Relaxed surfaces of NaK3Sn4O6 (R3)

Miller indices refer to the conventional cell with roughly a = 11.7 Å, c = 7.2 Å. A slab's termination, or an adsorbate's site, needn't be the most stable one. Unless it was free, the lattice is the bulk crystal's, which may come from another functional.

A (02-21) slab (9 K, 3 Na, 18 O and 12 Sn atoms), relaxed in r2SCAN with the first 14 atoms held:
42
Lattice="8.2413 0 0 -0.0133 8.2413 0 0 0 26.3118" pbc="T T F"
Na 5.938 2.3 11.901
K 6.285 6.086 12.089
O 8.164 3.91 12.194
O 4.172 4.254 12.155
K 2 6.067 12.235
K 2.153 2.111 12.254
O 4.331 2.003 14.129
O 2.065 8.18 14.067
Sn 0.053 4.117 14.238
Sn 4.156 4.061 14.201
Sn 0.015 8.213 14.225
O 8.102 6.163 14.258
Sn 4.111 8.2 14.256
O 2.111 4.188 14.411
K 2.18 1.746 8.018
O 0.138 0.136 8.198
K 6.128 1.722 8.213
K 6.275 6.515 8.209
O 3.957 7.988 8.251
Na 1.946 6.775 8.4
O 6.184 4.119 9.834
O 3.986 2.093 10.091
Sn 4.138 4.121 10.101
Sn 8.224 4.114 10.137
O 0.234 6.143 10.062
Sn 0.038 0.005 10.201
Sn 4.142 0.017 10.233
O 6.218 0.105 10.354
Na 1.834 6.56 15.981
O 0.177 0.254 16.251
K 2.269 1.942 16.27
K 6.166 1.905 16.335
O 3.898 7.924 16.299
K 6.217 6.089 16.372
O 0.32 6.035 17.785
O 6.219 8.044 18.138
O 4.197 2.02 18.166
O 6.462 3.941 18.282
Sn -0.011 8.079 18.277
Sn 4.211 8.134 18.35
Sn 0.19 4.257 18.599
Sn 4.868 3.386 19.411

A (02-21) slab (9 K, 3 Na, 18 O and 12 Sn atoms), relaxed in r2SCAN with the first 14 atoms held:
42
Lattice="8.2413 0 0 -0.0133 8.2413 0 0 0 26.1084" pbc="T T F"
O 6.199 4.053 11.901
O 0.211 6.117 11.962
Sn 0.035 8.175 12.034
O 3.994 2.035 12.091
Sn 0.004 4.072 12.09
Sn 4.149 4.086 12.058
Sn 4.173 8.231 12.072
O 6.245 0.061 12.244
Na 5.951 2.287 13.855
K 6.298 6.072 14.043
O 8.177 3.896 14.148
O 4.185 4.24 14.109
K 2.166 2.098 14.208
K 2.013 6.054 14.189
Sn 1.46 5.719 6.813
Sn 3.915 3.528 7.015
O 2.141 7.59 7.773
Sn 4.155 8.084 7.981
Sn 0.084 8.23 7.964
O 2.542 4.497 8.139
O 8.196 6.174 8.119
O 4.004 1.917 8.168
K 2.126 2.142 9.922
Na 1.906 6.318 9.899
O 0.065 0.227 9.999
K 6.354 6.175 10.007
O 4.063 7.902 10.038
K 6.075 1.901 10.072
O 2.059 8.223 15.911
O 4.407 2.007 16.042
Sn 4.139 8.178 16.07
Sn 8.224 8.221 16.086
Sn 4.174 4.034 16.156
Sn 0.078 4.108 16.201
O 8.141 6.133 16.191
O 2.135 4.141 16.421
Na 1.948 6.691 17.713
O 0.004 0.106 18.089
K 2.173 1.671 18.109
O 4.11 8.002 18.071
K 6.129 1.684 18.182
K 6.275 6.458 18.246

A (12-32) slab (12 K, 4 Na, 24 O and 16 Sn atoms), relaxed in r2SCAN with the first 22 atoms held:
56
Lattice="8.2413 0 0 -4.1074 13.0244 0 0 0 25.699" pbc="T T F"
O 0.078 7.227 10.93
O 0.224 0.575 11.08
O 4.07 7.156 11.269
Sn 4.2 9.162 11.716
O -1.983 9.348 11.702
K 6.311 2.535 11.778
K 2.026 2.669 11.842
Sn 0.062 9.109 11.757
O -0.113 4.618 12.388
Na 1.844 6.371 12.704
Sn 4.162 0.026 13.038
K -1.941 6.647 12.995
O 2.105 12.891 13.02
Sn 0.017 0.052 13.061
O 4.198 2.021 13.537
O 0.237 8.393 13.688
O -0.051 1.95 13.876
Sn 0.079 3.956 14.323
O 2.138 4.142 14.31
Sn 4.182 3.902 14.364
K -1.917 10.353 14.385
K 2.04 10.486 14.449
Sn -1.541 12.165 7.249
K 2.379 4.355 7.674
O -2.019 10.306 7.937
Sn 4.163 10.493 7.863
O -3.445 12.494 8.299
Sn 4.577 1.486 8.43
O 4.063 6.051 8.488
O -0.402 12.75 8.908
K -2.181 7.832 9.055
O 6.337 1.081 9.207
Sn 0.152 1.292 9.164
K 2.253 7.775 9.199
O 3.942 9.893 9.798
Sn 4.126 5.295 10.308
Na -2.151 11.473 10.281
O 2.054 5.011 10.4
Sn 0.031 5.233 10.427
K 2.011 11.812 10.408
O -0.169 12.459 15.006
Na 5.758 1.252 15.341
O -2.008 7.688 15.486
K 2.305 1.536 15.643
Sn 4.148 7.782 15.642
Sn 0.026 7.86 15.657
O 4.32 3.235 16.242
O 4.254 9.858 16.276
O -0.202 9.752 16.491
O 2.072 11.871 16.752
Sn 0.003 11.738 16.943
K 6.003 5.14 17.022
K 2.502 5.165 17.06
O 4.279 7.035 17.463
Na -2.228 8.84 17.562
Sn 3.388 10.81 17.792

A (0001) slab (15 K, 5 Na, 30 O and 20 Sn atoms), relaxed in r2SCAN with the first 19 atoms held:
70
Lattice="11.6456 0 0 5.8228 10.0854 0 0 0 27.4867" pbc="T T F"
Sn 5.823 3.362 12.546
Sn 11.658 3.4 12.558
Sn 8.761 8.375 12.558
Sn 14.518 8.396 12.558
Na 11.646 6.724 13.279
O 5.688 1.638 13.66
O 7.383 4.107 13.66
O 4.397 4.34 13.66
K 8.631 1.606 13.786
K 2.899 1.808 13.786
O 12.99 4.368 13.806
K 5.939 6.671 13.786
O 8.934 6.737 13.806
O 13.013 9.066 13.806
Sn 0 0 14.929
Sn 5.835 0.038 14.941
Sn 2.938 5.013 14.941
Sn 8.695 5.035 14.941
Na 5.823 3.362 15.662
Sn 17.403 10.032 7.824
Sn 5.329 0.834 7.98
K 8.359 7.928 8.914
O 1.474 0.705 8.981
O 10.191 0.999 8.965
O 4.297 2.163 9.05
K 11.791 3.17 9.033
O 5.522 8.395 9.029
K 14.458 8.597 8.988
O 7.014 0.844 9.054
Na 6.062 3.697 9.339
O 7.081 5.675 9.359
Sn 8.67 1.641 10.12
Sn 11.618 6.705 10.171
Sn 5.71 6.758 10.273
Sn 2.803 1.261 10.386
Na 17.258 9.864 10.932
O 10.129 7.707 11.133
O 13.173 2.652 11.264
O 11.412 5.023 11.317
O 13.153 7.468 11.299
O 8.845 0.028 11.397
K 8.67 5.193 11.384
K 14.439 4.99 11.485
O 7.062 7.825 11.525
K 11.748 9.99 11.5
O 1.663 0.661 15.889
O 5.614 8.301 15.917
K 8.719 8.358 16.033
O 10.266 1.042 16.062
O 3.197 3.344 16.149
K 14.528 8.495 16.07
O 7.211 0.966 16.221
O 7.232 5.741 16.295
K 11.792 3.345 16.352
Sn 2.88 1.626 17.3
Sn 8.813 1.587 17.374
Sn 5.905 6.924 17.374
Sn 11.687 6.898 17.368
Na 11.708 0.254 18.04
O 11.277 5.163 18.138
O 1.368 2.101 18.446
O 10.163 7.966 18.404
O 7.211 8.172 18.396
O 14.947 9.907 18.461
K 11.95 10.014 18.549
K 8.849 5.287 18.584
O 13.269 7.486 18.663
K 13.287 4.433 19.398
Sn 8.748 8.937 19.428
Sn 14.92 8.19 19.507

A (10-11) slab (12 K, 4 Na, 24 O and 16 Sn atoms), relaxed in r2SCAN with the first 22 atoms held:
56
Lattice="7.1334 0 0 -2.388 13.4544 0 0 0 27.2244" pbc="T T F"
Na 5.81 1.87 11.828
Na 1.05 8.597 11.828
Sn 2.436 1.643 12.194
Sn -0.008 4.983 12.207
K 3.719 5.026 12.211
Sn 4.809 8.37 12.194
Sn 2.365 11.711 12.207
K -1.042 11.754 12.211
O 3.766 0.063 12.265
O -0.994 6.79 12.265
O 5.998 3.97 13.612
O 1.238 10.698 13.612
O 3.471 4.942 15.029
O -1.29 11.669 15.029
Sn 4.773 3.357 15.149
K 5.93 6.561 15.114
Sn 2.397 6.693 15.117
Sn 0.013 10.084 15.149
K 1.17 13.288 15.114
Sn -2.364 13.421 15.117
K 1.156 3.384 15.231
K 3.529 10.111 15.231
O 3.816 7.43 8.209
K 3.559 9.746 9.062
K 1.134 3.298 9.319
Sn 4.761 3.255 9.274
K -1.146 6.759 9.254
Sn 0.044 10.014 9.278
Sn 2.445 6.728 9.371
O 1.069 8.304 9.435
K 1.02 13.419 9.426
O 5.734 1.387 9.451
Sn 4.522 13.264 9.627
O 6.037 4.097 10.631
O 1.317 11.031 10.611
O 3.392 2.616 10.679
O -1.33 9.453 10.712
O 1.1 0.741 10.82
O 3.29 7.498 11.174
O 3.775 7.653 16.234
O 1.334 0.787 16.602
O 1.137 6.009 16.645
O 3.454 12.866 16.554
O 5.964 3.966 16.686
O 1.004 10.967 16.744
Na -1.338 11.566 17.468
Sn 2.638 1.796 17.776
Na 3.232 5.459 17.849
O 3.855 10.265 17.885
O 1.548 3.424 17.975
Sn 0.068 4.964 18.035
Sn 2.462 11.717 18.033
K 6.237 1.638 18.1
Sn 4.673 8.303 18.071
K 1.269 8.357 18.332
O 3.391 7.285 19.1

A (40-41) slab (15 K, 5 Na, 30 O and 20 Sn atoms), relaxed in r2SCAN with the first 19 atoms held:
70
Lattice="11.6456 0 0 5.8228 10.1071 0 0 0 27.4454" pbc="T T F"
O 12.99 2.487 11.526
Sn 2.938 1.632 12.511
Sn 8.695 1.639 12.532
Sn 11.646 6.707 12.536
Sn 5.835 6.708 12.575
O 7.19 0.684 13.579
Na 11.646 3.768 13.572
O 13.206 5.904 13.609
K 5.939 3.272 13.691
K 8.631 8.319 13.67
O 5.688 8.448 13.658
O 8.934 3.275 13.76
O 10.22 5.982 13.829
O 7.168 5.853 13.904
K 14.544 8.386 13.86
Sn 8.761 4.997 14.889
Sn 14.518 5.005 14.91
Sn 5.823 10.072 14.913
Sn 11.658 10.073 14.953
K 13.495 6.094 7.717
Sn 11.566 0.353 7.987
Sn 11.361 9.705 7.984
O 13.066 8.778 8.32
K 8.517 1.641 8.92
O 13.18 3.942 8.922
O 7.193 9.519 8.991
K 2.934 1.813 9.09
O 15.975 9.679 9.137
O 5.808 1.14 9.256
Na 5.612 7.474 9.38
O 15.146 6.878 9.467
Sn 14.344 8.578 9.987
Sn 5.82 3.094 10.075
Sn 11.736 3.4 10.117
Sn 8.645 8.501 10.081
K 14.477 4.978 11.106
O 7.43 2.641 11.23
O 7.213 7.447 11.151
O 11.463 5.035 11.359
O 8.978 9.994 11.421
K 0.056 0.033 11.456
Na 5.726 0.29 11.533
O 4.447 2.582 11.478
K 8.765 5.034 11.496
O 7.509 9.442 15.855
K 8.647 1.571 15.976
K 11.741 6.662 15.995
O 5.797 1.704 16.066
O 14.959 6.662 16.058
Na 5.899 7.098 16.052
K 3.05 1.632 16.195
O 13.012 4.352 16.249
O 13.017 9.141 16.218
O 16.101 9.409 16.349
Sn 11.734 2.853 17.036
Sn 8.763 8.365 17.141
Sn 14.62 8.322 17.245
Sn 5.987 3.21 17.468
O 7.219 7.452 17.983
Na 5.751 0.251 18.103
O 9.221 9.988 18.348
O 1.426 2.247 18.419
O 10.121 3.274 18.434
K 2.819 4.795 18.437
O 7.375 2.025 18.534
O 4.363 2.649 18.509
K 8.416 5.354 18.632
K 6.117 9.655 18.572
Sn 9.115 1.93 19.501
Sn 3.004 1.491 19.563
